Relaxed structures from a DFT study of an adlayer of SiCl on Mo(110)

They can include metastable forms and reference structures, such as a clean host or a free molecule. Learned potentials proposed many of the starting structures, and made any amorphous part.

A slab (Cl8Mo64Si8), relaxed in rev-vdW-DF2 with the first 32 atoms held:
80
Lattice="10.9074 0 0 -3.6358 10.2836 0 0 0 25" pbc="T T F"
Mo 0 0 6
Mo 2.727 0 6
Mo 5.454 0 6
Mo 8.181 0 6
Mo -0.909 2.571 6
Mo 1.818 2.571 6
Mo 4.545 2.571 6
Mo 7.272 2.571 6
Mo -1.818 5.142 6
Mo 0.909 5.142 6
Mo 3.636 5.142 6
Mo 6.363 5.142 6
Mo -2.727 7.713 6
Mo 0 7.713 6
Mo 2.727 7.713 6
Mo 5.454 7.713 6
Mo 0.909 1.285 8.226
Mo 3.636 1.285 8.226
Mo 6.363 1.285 8.226
Mo 9.089 1.285 8.226
Mo 0 3.856 8.226
Mo 2.727 3.856 8.226
Mo 5.454 3.856 8.226
Mo 8.181 3.856 8.226
Mo -0.909 6.427 8.226
Mo 1.818 6.427 8.226
Mo 4.545 6.427 8.226
Mo 7.272 6.427 8.226
Mo -1.818 8.998 8.226
Mo 0.909 8.998 8.226
Mo 3.636 8.998 8.226
Mo 6.363 8.998 8.226
Mo 2.726 0.001 10.427
Mo 8.18 0.001 10.427
Mo -0.909 2.571 10.426
Mo 4.545 2.571 10.426
Mo 0.909 5.142 10.426
Mo 6.362 5.142 10.426
Mo -2.726 7.712 10.427
Mo 2.728 7.712 10.427
Mo 1.826 2.582 10.476
Mo 7.279 2.582 10.476
Mo 3.628 5.13 10.476
Mo 9.082 5.13 10.476
Mo 0.008 7.724 10.476
Mo 5.462 7.724 10.476
Mo 1.81 10.272 10.476
Mo 7.263 10.272 10.476
Mo 0.908 1.286 12.684
Mo 3.635 1.285 12.661
Mo 6.361 1.286 12.684
Mo 9.089 1.285 12.661
Mo 0 3.856 12.661
Mo 2.727 3.856 12.693
Mo 5.454 3.857 12.661
Mo 8.18 3.857 12.693
Mo -0.907 6.427 12.684
Mo 1.819 6.428 12.661
Mo 4.546 6.427 12.684
Mo 7.273 6.428 12.66
Mo -1.818 8.998 12.66
Mo 0.909 8.998 12.693
Mo 3.636 8.998 12.661
Mo 6.363 8.998 12.693
Si 2.435 0.205 14.521
Si 7.888 0.206 14.521
Si -0.625 2.368 14.521
Si 4.828 2.37 14.521
Si 0.626 5.343 14.521
Si 6.079 5.344 14.521
Si -2.434 7.507 14.521
Si 3.019 7.508 14.521
Cl 2.353 0.259 16.567
Cl 7.802 0.264 16.567
Cl -0.56 2.319 16.567
Cl 4.889 2.324 16.568
Cl 0.564 5.39 16.568
Cl 6.016 5.393 16.567
Cl -2.349 7.45 16.567
Cl 3.103 7.452 16.567

A slab (Cl10Mo64Si10), relaxed in rev-vdW-DF2 with the first 32 atoms held:
84
Lattice="10.9074 0 0 -3.6358 10.2836 0 0 0 25" pbc="T T F"
Mo 0 0 6
Mo 2.727 0 6
Mo 5.454 0 6
Mo 8.181 0 6
Mo -0.909 2.571 6
Mo 1.818 2.571 6
Mo 4.545 2.571 6
Mo 7.272 2.571 6
Mo -1.818 5.142 6
Mo 0.909 5.142 6
Mo 3.636 5.142 6
Mo 6.363 5.142 6
Mo -2.727 7.713 6
Mo 0 7.713 6
Mo 2.727 7.713 6
Mo 5.454 7.713 6
Mo 0.909 1.285 8.226
Mo 3.636 1.285 8.226
Mo 6.363 1.285 8.226
Mo 9.089 1.285 8.226
Mo 0 3.856 8.226
Mo 2.727 3.856 8.226
Mo 5.454 3.856 8.226
Mo 8.181 3.856 8.226
Mo -0.909 6.427 8.226
Mo 1.818 6.427 8.226
Mo 4.545 6.427 8.226
Mo 7.272 6.427 8.226
Mo -1.818 8.998 8.226
Mo 0.909 8.998 8.226
Mo 3.636 8.998 8.226
Mo 6.363 8.998 8.226
Mo 2.728 -0.001 10.396
Mo 8.177 0.016 10.433
Mo 4.558 2.573 10.438
Mo 0.893 5.141 10.433
Mo 2.734 7.707 10.397
Mo 8.183 7.699 10.439
Mo 1.819 2.583 10.47
Mo 7.255 2.552 10.48
Mo 9.985 2.58 10.459
Mo 3.631 5.124 10.466
Mo 6.373 5.134 10.475
Mo -1.806 5.164 10.48
Mo 0.012 7.728 10.47
Mo 5.469 7.723 10.466
Mo 1.808 10.267 10.47
Mo 7.261 10.278 10.47
Mo 3.653 1.273 12.616
Mo 1.789 6.439 12.622
Mo -1.8 8.987 12.617
Mo 3.615 9.021 12.622
Mo 0.972 1.241 12.662
Mo 6.366 1.29 12.735
Mo 9.137 1.275 12.729
Mo 0.026 3.816 12.729
Mo 8.191 3.848 12.674
Mo 2.721 3.865 12.668
Mo -0.913 6.422 12.736
Mo 4.486 6.469 12.659
Mo 0.92 8.991 12.65
Mo 6.354 9 12.668
Mo 5.42 3.897 12.759
Mo 7.222 6.445 12.759
Si 4.277 2.604 14.543
Si 1 5.178 14.538
Si 2.877 7.607 14.482
Si 8.068 7.948 14.544
Si -0.779 10.192 14.477
Si 4.547 10.183 14.536
Si -0.325 2.159 14.579
Si 7.188 2.719 14.593
Si 8.921 5.168 14.594
Si 5.672 5.63 14.617
Cl 3.861 2.783 16.54
Cl 1.312 4.975 16.55
Cl 2.536 7.854 16.489
Cl 7.772 8.276 16.544
Cl -0.334 9.884 16.46
Cl 4.857 9.951 16.546
Cl -0.029 1.953 16.6
Cl 7.154 2.616 16.647
Cl 8.995 5.216 16.648
Cl 5.485 5.763 16.655

A slab (Cl10Mo64Si10), relaxed in rev-vdW-DF2 with the first 32 atoms held:
84
Lattice="10.9074 0 0 -3.6358 10.2836 0 0 0 25" pbc="T T F"
Mo 0 0 6
Mo 2.727 0 6
Mo 5.454 0 6
Mo 8.181 0 6
Mo -0.909 2.571 6
Mo 1.818 2.571 6
Mo 4.545 2.571 6
Mo 7.272 2.571 6
Mo -1.818 5.142 6
Mo 0.909 5.142 6
Mo 3.636 5.142 6
Mo 6.363 5.142 6
Mo -2.727 7.713 6
Mo 0 7.713 6
Mo 2.727 7.713 6
Mo 5.454 7.713 6
Mo 0.909 1.285 8.226
Mo 3.636 1.285 8.226
Mo 6.363 1.285 8.226
Mo 9.089 1.285 8.226
Mo 0 3.856 8.226
Mo 2.727 3.856 8.226
Mo 5.454 3.856 8.226
Mo 8.181 3.856 8.226
Mo -0.909 6.427 8.226
Mo 1.818 6.427 8.226
Mo 4.545 6.427 8.226
Mo 7.272 6.427 8.226
Mo -1.818 8.998 8.226
Mo 0.909 8.998 8.226
Mo 3.636 8.998 8.226
Mo 6.363 8.998 8.226
Mo 2.72 0.005 10.397
Mo 8.178 0.013 10.439
Mo 4.56 2.572 10.433
Mo 0.896 5.139 10.439
Mo 2.726 7.713 10.396
Mo 8.184 7.697 10.433
Mo 7.259 2.549 10.48
Mo 1.823 2.589 10.466
Mo 9.988 2.578 10.475
Mo 3.635 5.129 10.471
Mo 6.376 5.133 10.459
Mo -1.801 5.161 10.48
Mo 0.01 7.729 10.47
Mo 5.465 7.718 10.47
Mo 1.806 10.269 10.47
Mo 7.256 10.273 10.466
Mo 3.664 1.274 12.622
Mo 1.801 6.44 12.617
Mo -1.797 8.976 12.622
Mo 3.618 9.01 12.617
Mo 0.967 1.245 12.66
Mo 6.366 1.29 12.736
Mo 2.731 3.849 12.669
Mo 5.427 3.898 12.731
Mo 8.171 3.863 12.672
Mo -0.912 6.423 12.736
Mo 7.223 6.439 12.731
Mo 4.482 6.472 12.661
Mo 0.899 9.005 12.651
Mo 6.371 8.997 12.668
Mo 9.139 1.269 12.758
Mo 0.032 3.816 12.759
Si 2.579 0.105 14.483
Si 4.444 2.541 14.538
Si 1.164 5.114 14.544
Si -2.732 7.819 14.538
Si 2.6 7.802 14.477
Si 4.657 10.051 14.544
Si -0.222 2.086 14.617
Si 7.422 2.556 14.593
Si -1.756 5.006 14.593
Si 5.773 5.558 14.582
Cl 4.114 2.754 16.547
Cl 1.564 4.943 16.545
Cl 2.167 8.11 16.462
Cl 7.868 8.057 16.547
Cl 4.953 9.73 16.544
Cl -0.701 10.138 16.487
Cl 7.345 2.496 16.648
Cl -1.726 5.096 16.648
Cl 5.483 5.765 16.603
Cl -0.035 1.953 16.655

A slab (Cl10Mo64Si10), relaxed in rev-vdW-DF2 with the first 32 atoms held:
84
Lattice="10.9074 0 0 -3.6358 10.2836 0 0 0 25" pbc="T T F"
Mo 0 0 6
Mo 2.727 0 6
Mo 5.454 0 6
Mo 8.181 0 6
Mo -0.909 2.571 6
Mo 1.818 2.571 6
Mo 4.545 2.571 6
Mo 7.272 2.571 6
Mo -1.818 5.142 6
Mo 0.909 5.142 6
Mo 3.636 5.142 6
Mo 6.363 5.142 6
Mo -2.727 7.713 6
Mo 0 7.713 6
Mo 2.727 7.713 6
Mo 5.454 7.713 6
Mo 0.909 1.285 8.226
Mo 3.636 1.285 8.226
Mo 6.363 1.285 8.226
Mo 9.089 1.285 8.226
Mo 0 3.856 8.226
Mo 2.727 3.856 8.226
Mo 5.454 3.856 8.226
Mo 8.181 3.856 8.226
Mo -0.909 6.427 8.226
Mo 1.818 6.427 8.226
Mo 4.545 6.427 8.226
Mo 7.272 6.427 8.226
Mo -1.818 8.998 8.226
Mo 0.909 8.998 8.226
Mo 3.636 8.998 8.226
Mo 6.363 8.998 8.226
Mo 2.719 0.005 10.396
Mo 8.178 0.013 10.439
Mo 4.56 2.572 10.433
Mo 0.895 5.14 10.439
Mo 2.726 7.714 10.396
Mo 8.184 7.697 10.433
Mo 7.259 2.549 10.48
Mo 1.822 2.589 10.466
Mo 9.988 2.578 10.475
Mo 3.634 5.13 10.47
Mo 6.376 5.132 10.458
Mo -1.801 5.161 10.48
Mo 0.009 7.729 10.469
Mo 5.464 7.718 10.47
Mo 1.805 10.269 10.469
Mo 7.256 10.274 10.465
Mo 3.664 1.274 12.622
Mo 1.801 6.44 12.617
Mo -1.798 8.976 12.621
Mo 0.897 9.007 12.65
Mo 3.618 9.009 12.617
Mo 0.967 1.244 12.66
Mo 6.366 1.291 12.736
Mo 2.73 3.848 12.668
Mo 5.427 3.898 12.729
Mo 8.169 3.865 12.674
Mo -0.913 6.422 12.736
Mo 7.223 6.439 12.729
Mo 4.482 6.471 12.66
Mo 6.371 8.997 12.668
Mo 9.139 1.268 12.759
Mo 0.033 3.816 12.759
Si 2.58 0.104 14.482
Si 4.446 2.543 14.536
Si 1.173 5.112 14.544
Si -2.733 7.816 14.536
Si 2.589 7.81 14.477
Si 4.661 10.045 14.544
Si -0.222 2.085 14.617
Si 7.439 2.544 14.593
Si -1.738 4.994 14.593
Si 5.78 5.553 14.579
Cl 4.127 2.75 16.547
Cl 1.578 4.94 16.543
Cl 7.873 8.047 16.547
Cl 2.155 8.116 16.462
Cl 4.957 9.72 16.543
Cl -0.712 10.144 16.488
Cl 7.354 2.489 16.648
Cl -1.714 5.091 16.648
Cl 5.483 5.764 16.598
Cl -0.034 1.952 16.655

A slab (Cl10Mo64Si10), relaxed in rev-vdW-DF2 with the first 32 atoms held:
84
Lattice="10.9074 0 0 -3.6358 10.2836 0 0 0 25" pbc="T T F"
Mo 0 0 6
Mo 2.727 0 6
Mo 5.454 0 6
Mo 8.181 0 6
Mo -0.909 2.571 6
Mo 1.818 2.571 6
Mo 4.545 2.571 6
Mo 7.272 2.571 6
Mo -1.818 5.142 6
Mo 0.909 5.142 6
Mo 3.636 5.142 6
Mo 6.363 5.142 6
Mo -2.727 7.713 6
Mo 0 7.713 6
Mo 2.727 7.713 6
Mo 5.454 7.713 6
Mo 0.909 1.285 8.226
Mo 3.636 1.285 8.226
Mo 6.363 1.285 8.226
Mo 9.089 1.285 8.226
Mo 0 3.856 8.226
Mo 2.727 3.856 8.226
Mo 5.454 3.856 8.226
Mo 8.181 3.856 8.226
Mo -0.909 6.427 8.226
Mo 1.818 6.427 8.226
Mo 4.545 6.427 8.226
Mo 7.272 6.427 8.226
Mo -1.818 8.998 8.226
Mo 0.909 8.998 8.226
Mo 3.636 8.998 8.226
Mo 6.363 8.998 8.226
Mo 2.724 0.015 10.433
Mo 8.182 -0.001 10.396
Mo -0.896 2.573 10.438
Mo 6.347 5.141 10.433
Mo -2.719 7.708 10.396
Mo 2.73 7.699 10.439
Mo 1.801 2.551 10.48
Mo 4.531 2.58 10.458
Mo 7.273 2.583 10.47
Mo 0.919 5.135 10.475
Mo 9.085 5.125 10.465
Mo 3.648 5.164 10.48
Mo 0.016 7.723 10.465
Mo 5.466 7.727 10.469
Mo 1.807 10.279 10.47
Mo 7.262 10.267 10.469
Mo 9.107 1.274 12.616
Mo 7.243 6.44 12.621
Mo -1.837 9.021 12.621
Mo 3.654 8.987 12.617
Mo 6.374 8.991 12.649
Mo 6.425 1.242 12.66
Mo 0.913 1.29 12.735
Mo 3.684 1.274 12.729
Mo 2.738 3.847 12.672
Mo 5.48 3.815 12.73
Mo 8.176 3.866 12.669
Mo 4.541 6.422 12.737
Mo -0.967 6.469 12.66
Mo 0.902 8.998 12.669
Mo -0.034 3.898 12.758
Mo 1.769 6.444 12.758
Si 9.726 2.608 14.543
Si 6.465 5.171 14.537
Si -2.584 7.614 14.482
Si 2.618 7.944 14.544
Si -0.894 10.175 14.537
Si 4.68 10.19 14.477
Si 5.128 2.156 14.58
Si 1.739 2.716 14.592
Si 3.477 5.157 14.593
Si 0.223 5.629 14.617
Cl 9.326 2.783 16.543
Cl 6.78 4.972 16.549
Cl 7.974 7.866 16.486
Cl 2.334 8.256 16.547
Cl -0.581 9.934 16.545
Cl 5.11 9.894 16.464
Cl 5.434 1.946 16.598
Cl 1.71 2.603 16.646
Cl 3.553 5.202 16.648
Cl 0.033 5.763 16.655

A slab (Cl12Mo64Si12), relaxed in rev-vdW-DF2 with the first 32 atoms held:
88
Lattice="10.9074 0 0 -3.6358 10.2836 0 0 0 25" pbc="T T F"
Mo 0 0 6
Mo 2.727 0 6
Mo 5.454 0 6
Mo 8.181 0 6
Mo -0.909 2.571 6
Mo 1.818 2.571 6
Mo 4.545 2.571 6
Mo 7.272 2.571 6
Mo -1.818 5.142 6
Mo 0.909 5.142 6
Mo 3.636 5.142 6
Mo 6.363 5.142 6
Mo -2.727 7.713 6
Mo 0 7.713 6
Mo 2.727 7.713 6
Mo 5.454 7.713 6
Mo 0.909 1.285 8.226
Mo 3.636 1.285 8.226
Mo 6.363 1.285 8.226
Mo 9.089 1.285 8.226
Mo 0 3.856 8.226
Mo 2.727 3.856 8.226
Mo 5.454 3.856 8.226
Mo 8.181 3.856 8.226
Mo -0.909 6.427 8.226
Mo 1.818 6.427 8.226
Mo 4.545 6.427 8.226
Mo 7.272 6.427 8.226
Mo -1.818 8.998 8.226
Mo 0.909 8.998 8.226
Mo 3.636 8.998 8.226
Mo 6.363 8.998 8.226
Mo 2.727 0 10.443
Mo 8.181 0 10.443
Mo -0.909 2.571 10.443
Mo 4.545 2.571 10.443
Mo 0.909 5.142 10.443
Mo 6.363 5.142 10.443
Mo -2.727 7.713 10.443
Mo 2.727 7.713 10.443
Mo 10.902 0.005 10.455
Mo 1.812 2.575 10.455
Mo 7.278 2.567 10.455
Mo -1.812 5.138 10.455
Mo 3.63 5.146 10.455
Mo 0.006 7.709 10.455
Mo 5.448 7.717 10.455
Mo 1.824 10.28 10.455
Mo 3.636 1.286 12.615
Mo 5.454 3.857 12.615
Mo 7.272 6.428 12.616
Mo -1.818 8.998 12.616
Mo 0.908 1.287 12.732
Mo 6.365 1.285 12.732
Mo 9.09 1.286 12.677
Mo 0 3.857 12.677
Mo 2.726 3.858 12.732
Mo 8.183 3.856 12.732
Mo -0.907 6.427 12.732
Mo 1.818 6.428 12.677
Mo 4.544 6.429 12.732
Mo 0.911 8.998 12.732
Mo 3.636 8.999 12.677
Mo 6.362 9 12.732
Si -0.907 2.571 14.542
Si 0.909 5.143 14.542
Si 2.73 7.712 14.542
Si 4.549 10.282 14.542
Si 4.88 0.408 14.588
Si 2.394 2.166 14.588
Si 6.698 2.978 14.588
Si 4.211 4.737 14.588
Si 8.516 5.549 14.588
Si 6.029 7.308 14.588
Si -0.573 8.121 14.588
Si -3.06 9.879 14.588
Cl 8.182 0.001 16.579
Cl 4.928 0.374 16.629
Cl 2.347 2.199 16.629
Cl -0.908 2.572 16.579
Cl 6.745 2.945 16.629
Cl 4.165 4.77 16.629
Cl 0.91 5.143 16.579
Cl 8.563 5.516 16.63
Cl 5.983 7.34 16.629
Cl 2.728 7.713 16.579
Cl -0.526 8.087 16.63
Cl -3.107 9.912 16.629

A slab (Cl12Mo64Si12), relaxed in rev-vdW-DF2 with the first 32 atoms held:
88
Lattice="10.9074 0 0 -3.6358 10.2836 0 0 0 25" pbc="T T F"
Mo 0 0 6
Mo 2.727 0 6
Mo 5.454 0 6
Mo 8.181 0 6
Mo -0.909 2.571 6
Mo 1.818 2.571 6
Mo 4.545 2.571 6
Mo 7.272 2.571 6
Mo -1.818 5.142 6
Mo 0.909 5.142 6
Mo 3.636 5.142 6
Mo 6.363 5.142 6
Mo -2.727 7.713 6
Mo 0 7.713 6
Mo 2.727 7.713 6
Mo 5.454 7.713 6
Mo 0.909 1.285 8.226
Mo 3.636 1.285 8.226
Mo 6.363 1.285 8.226
Mo 9.089 1.285 8.226
Mo 0 3.856 8.226
Mo 2.727 3.856 8.226
Mo 5.454 3.856 8.226
Mo 8.181 3.856 8.226
Mo -0.909 6.427 8.226
Mo 1.818 6.427 8.226
Mo 4.545 6.427 8.226
Mo 7.272 6.427 8.226
Mo -1.818 8.998 8.226
Mo 0.909 8.998 8.226
Mo 3.636 8.998 8.226
Mo 6.363 8.998 8.226
Mo 7.252 2.596 10.446
Mo 0.888 5.132 10.435
Mo 2.738 7.731 10.444
Mo 5.443 7.712 10.448
Mo -3.624 10.279 10.406
Mo -0.885 10.271 10.424
Mo 1.816 10.275 10.432
Mo 8.198 0.019 10.473
Mo 1.844 2.578 10.453
Mo 4.54 2.558 10.503
Mo 9.989 2.552 10.474
Mo -1.806 5.149 10.454
Mo 3.648 5.138 10.484
Mo 6.35 5.158 10.47
Mo 0.017 7.692 10.457
Mo 8.172 7.677 10.452
Mo 0.937 1.236 12.581
Mo 6.418 1.278 12.614
Mo 8.147 3.835 12.565
Mo 1.828 6.378 12.62
Mo -1.781 8.961 12.59
Mo 6.398 9.057 12.613
Mo 3.65 1.237 12.736
Mo 9.083 1.304 12.739
Mo 0.019 3.804 12.688
Mo 2.677 3.881 12.74
Mo 7.253 6.434 12.7
Mo 4.53 6.49 12.72
Mo 0.929 8.992 12.704
Mo 3.64 9.024 12.707
Mo 5.352 3.925 12.821
Mo -0.981 6.406 12.828
Si 5.641 0.018 14.54
Si 6.916 2.784 14.511
Si 0.744 5.344 14.546
Si 2.747 7.507 14.537
Si -3.04 9.91 14.485
Si 1.506 2.482 14.569
Si 5.326 8.211 14.581
Si -0.514 8.283 14.59
Si 4.053 2.783 14.661
Si 9.456 3.646 14.699
Si 5.844 5.531 14.713
Si 8.476 5.803 14.918
Cl 9.283 1.385 15.296
Cl -2.88 9.814 16.516
Cl 5.996 0.085 16.558
Cl 1.074 2.478 16.589
Cl 7.172 3.035 16.584
Cl 0.437 5.352 16.591
Cl 2.692 7.242 16.558
Cl -0.195 8.513 16.594
Cl 5.3 8.684 16.581
Cl 4.081 2.623 16.715
Cl 5.275 5.504 16.691
Cl 8.305 6.469 16.89

A slab (Cl13Mo64Si13), relaxed in rev-vdW-DF2 with the first 32 atoms held:
90
Lattice="10.9074 0 0 -3.6358 10.2836 0 0 0 25" pbc="T T F"
Mo 0 0 6
Mo 2.727 0 6
Mo 5.454 0 6
Mo 8.181 0 6
Mo -0.909 2.571 6
Mo 1.818 2.571 6
Mo 4.545 2.571 6
Mo 7.272 2.571 6
Mo -1.818 5.142 6
Mo 0.909 5.142 6
Mo 3.636 5.142 6
Mo 6.363 5.142 6
Mo -2.727 7.713 6
Mo 0 7.713 6
Mo 2.727 7.713 6
Mo 5.454 7.713 6
Mo 0.909 1.285 8.226
Mo 3.636 1.285 8.226
Mo 6.363 1.285 8.226
Mo 9.089 1.285 8.226
Mo 0 3.856 8.226
Mo 2.727 3.856 8.226
Mo 5.454 3.856 8.226
Mo 8.181 3.856 8.226
Mo -0.909 6.427 8.226
Mo 1.818 6.427 8.226
Mo 4.545 6.427 8.226
Mo 7.272 6.427 8.226
Mo -1.818 8.998 8.226
Mo 0.909 8.998 8.226
Mo 3.636 8.998 8.226
Mo 6.363 8.998 8.226
Mo 10.902 0.007 10.447
Mo -0.891 2.574 10.449
Mo 4.54 2.564 10.429
Mo 7.278 2.554 10.439
Mo 3.618 5.142 10.439
Mo 6.354 5.129 10.434
Mo 0.009 7.71 10.447
Mo 2.723 7.731 10.449
Mo -0.91 10.283 10.449
Mo 5.468 0 10.455
Mo 1.813 2.585 10.455
Mo -1.814 5.135 10.468
Mo 0.892 5.146 10.452
Mo 5.446 7.715 10.468
Mo 8.165 7.691 10.489
Mo 4.555 10.269 10.451
Mo 3.652 1.308 12.59
Mo 9.095 1.28 12.61
Mo 5.453 3.856 12.605
Mo 7.176 6.291 12.607
Mo 1.81 6.431 12.61
Mo -1.733 9.118 12.551
Mo 6.356 1.287 12.746
Mo 8.207 3.809 12.699
Mo 0.019 3.87 12.702
Mo 2.73 3.85 12.746
Mo 4.492 6.436 12.699
Mo 3.642 9.021 12.702
Mo 0.92 1.291 12.808
Mo -0.935 6.447 12.794
Mo 0.91 9.011 12.807
Mo 6.39 8.981 12.794
Si 8.169 7.697 14.363
Si -0.775 2.354 14.541
Si 2.479 7.768 14.541
Si 8.006 0.291 14.553
Si 4.824 0.507 14.609
Si 2.506 2.146 14.609
Si 6.697 3.007 14.572
Si 4.237 4.745 14.571
Si 1.241 5.074 14.553
Si -1.577 4.906 14.659
Si 5.153 7.859 14.659
Si -0.408 8.107 14.683
Si -3.128 10.03 14.684
Cl 6.996 6.037 15.21
Cl 7.993 0.293 16.587
Cl 4.902 0.468 16.649
Cl 2.443 2.208 16.649
Cl -0.711 2.386 16.583
Cl 6.801 3.114 16.617
Cl 4.305 4.878 16.616
Cl 1.248 5.063 16.587
Cl 2.489 7.838 16.584
Cl -1.688 5.185 16.74
Cl 5.454 7.85 16.739
Cl -0.544 8.117 16.746
Cl -3.073 9.907 16.747

A slab (Cl13Mo64Si13), relaxed in rev-vdW-DF2 with the first 32 atoms held:
90
Lattice="10.9074 0 0 -3.6358 10.2836 0 0 0 25" pbc="T T F"
Mo 0 0 6
Mo 2.727 0 6
Mo 5.454 0 6
Mo 8.181 0 6
Mo -0.909 2.571 6
Mo 1.818 2.571 6
Mo 4.545 2.571 6
Mo 7.272 2.571 6
Mo -1.818 5.142 6
Mo 0.909 5.142 6
Mo 3.636 5.142 6
Mo 6.363 5.142 6
Mo -2.727 7.713 6
Mo 0 7.713 6
Mo 2.727 7.713 6
Mo 5.454 7.713 6
Mo 0.909 1.285 8.226
Mo 3.636 1.285 8.226
Mo 6.363 1.285 8.226
Mo 9.089 1.285 8.226
Mo 0 3.856 8.226
Mo 2.727 3.856 8.226
Mo 5.454 3.856 8.226
Mo 8.181 3.856 8.226
Mo -0.909 6.427 8.226
Mo 1.818 6.427 8.226
Mo 4.545 6.427 8.226
Mo 7.272 6.427 8.226
Mo -1.818 8.998 8.226
Mo 0.909 8.998 8.226
Mo 3.636 8.998 8.226
Mo 6.363 8.998 8.226
Mo 2.726 -0.001 10.447
Mo 10.902 0.008 10.448
Mo -0.891 2.574 10.448
Mo 4.54 2.564 10.429
Mo 7.277 2.554 10.438
Mo 3.617 5.141 10.439
Mo 6.353 5.129 10.433
Mo 0.008 7.711 10.447
Mo 2.723 7.731 10.449
Mo 5.468 0.001 10.454
Mo 1.814 2.585 10.456
Mo -1.815 5.136 10.468
Mo 0.891 5.147 10.451
Mo 5.446 7.714 10.469
Mo 8.165 7.692 10.491
Mo 4.555 10.269 10.451
Mo -1.73 9.123 12.549
Mo 3.652 1.309 12.588
Mo 9.096 1.28 12.611
Mo 5.453 3.857 12.602
Mo 7.175 6.291 12.606
Mo 1.81 6.431 12.61
Mo 6.36 1.284 12.746
Mo 8.207 3.809 12.7
Mo 0.018 3.869 12.699
Mo 2.728 3.852 12.749
Mo 4.49 6.436 12.7
Mo 3.639 9.018 12.698
Mo 0.92 1.294 12.807
Mo -0.935 6.448 12.797
Mo 0.911 9.011 12.807
Mo 6.389 8.982 12.798
Si 8.164 7.694 14.361
Si -0.772 2.355 14.542
Si 2.471 7.77 14.542
Si 8.019 0.279 14.552
Si 4.828 0.511 14.608
Si 2.511 2.146 14.609
Si 6.695 3.002 14.569
Si 4.24 4.742 14.571
Si 1.23 5.079 14.553
Si -1.574 4.905 14.661
Si 5.149 7.858 14.66
Si -0.418 8.118 14.685
Si -3.114 10.027 14.682
Cl 6.996 6.036 15.209
Cl 7.997 0.29 16.586
Cl 4.907 0.473 16.649
Cl -0.712 2.388 16.584
Cl 6.807 3.112 16.613
Cl 4.306 4.872 16.617
Cl 1.249 5.063 16.587
Cl 2.486 7.838 16.584
Cl 2.442 2.204 16.65
Cl -1.688 5.188 16.742
Cl 5.45 7.843 16.741
Cl -0.543 8.127 16.748
Cl -3.078 9.907 16.745

A slab (Cl13Mo64Si13), relaxed in rev-vdW-DF2 with the first 32 atoms held:
90
Lattice="10.9074 0 0 -3.6358 10.2836 0 0 0 25" pbc="T T F"
Mo 0 0 6
Mo 2.727 0 6
Mo 5.454 0 6
Mo 8.181 0 6
Mo -0.909 2.571 6
Mo 1.818 2.571 6
Mo 4.545 2.571 6
Mo 7.272 2.571 6
Mo -1.818 5.142 6
Mo 0.909 5.142 6
Mo 3.636 5.142 6
Mo 6.363 5.142 6
Mo -2.727 7.713 6
Mo 0 7.713 6
Mo 2.727 7.713 6
Mo 5.454 7.713 6
Mo 0.909 1.285 8.226
Mo 3.636 1.285 8.226
Mo 6.363 1.285 8.226
Mo 9.089 1.285 8.226
Mo 0 3.856 8.226
Mo 2.727 3.856 8.226
Mo 5.454 3.856 8.226
Mo 8.181 3.856 8.226
Mo -0.909 6.427 8.226
Mo 1.818 6.427 8.226
Mo 4.545 6.427 8.226
Mo 7.272 6.427 8.226
Mo -1.818 8.998 8.226
Mo 0.909 8.998 8.226
Mo 3.636 8.998 8.226
Mo 6.363 8.998 8.226
Mo 2.734 0.01 10.443
Mo 10.895 0.015 10.443
Mo -0.911 2.576 10.448
Mo 4.552 2.584 10.447
Mo 0.9 5.133 10.445
Mo -2.714 7.731 10.42
Mo 0.018 7.706 10.444
Mo 2.734 7.713 10.448
Mo 4.54 10.272 10.445
Mo 1.804 2.574 10.457
Mo 7.265 2.567 10.456
Mo -1.81 5.124 10.478
Mo 3.634 5.134 10.455
Mo 6.379 5.164 10.482
Mo 5.434 7.714 10.477
Mo 1.827 10.27 10.457
Mo 7.359 6.551 12.535
Mo 3.62 1.262 12.56
Mo 9.052 1.321 12.609
Mo 5.443 3.841 12.598
Mo 1.863 6.405 12.609
Mo -1.823 8.992 12.595
Mo 6.338 1.263 12.747
Mo 2.713 3.827 12.748
Mo 0.003 3.853 12.706
Mo -0.872 6.424 12.731
Mo 3.632 9 12.708
Mo 6.347 9.033 12.73
Mo 0.89 1.293 12.783
Mo 8.183 3.901 12.793
Mo 4.587 6.443 12.791
Mo 0.922 8.982 12.783
Si 6.431 5.24 14.362
Si 8.039 0.237 14.528
Si 10.026 2.399 14.541
Si 1.179 5.088 14.528
Si 2.554 7.683 14.543
Si 4.676 0.356 14.647
Si 2.411 1.956 14.645
Si -0.653 8.104 14.589
Si -3.052 9.799 14.588
Si -1.568 5.063 14.707
Si 5.298 7.92 14.705
Si 5.984 2.582 14.823
Si 4.076 3.93 14.825
Cl 7.327 6.506 15.779
Cl 7.868 0.328 16.55
Cl -0.7 2.222 16.555
Cl 6.868 3.14 16.631
Cl 1.321 4.955 16.551
Cl 4.306 4.953 16.63
Cl 2.328 7.792 16.557
Cl -0.7 7.97 16.633
Cl -3.162 9.712 16.631
Cl 4.795 0.335 16.714
Cl 2.356 2.061 16.713
Cl -1.541 4.976 16.818
Cl 5.204 7.917 16.817
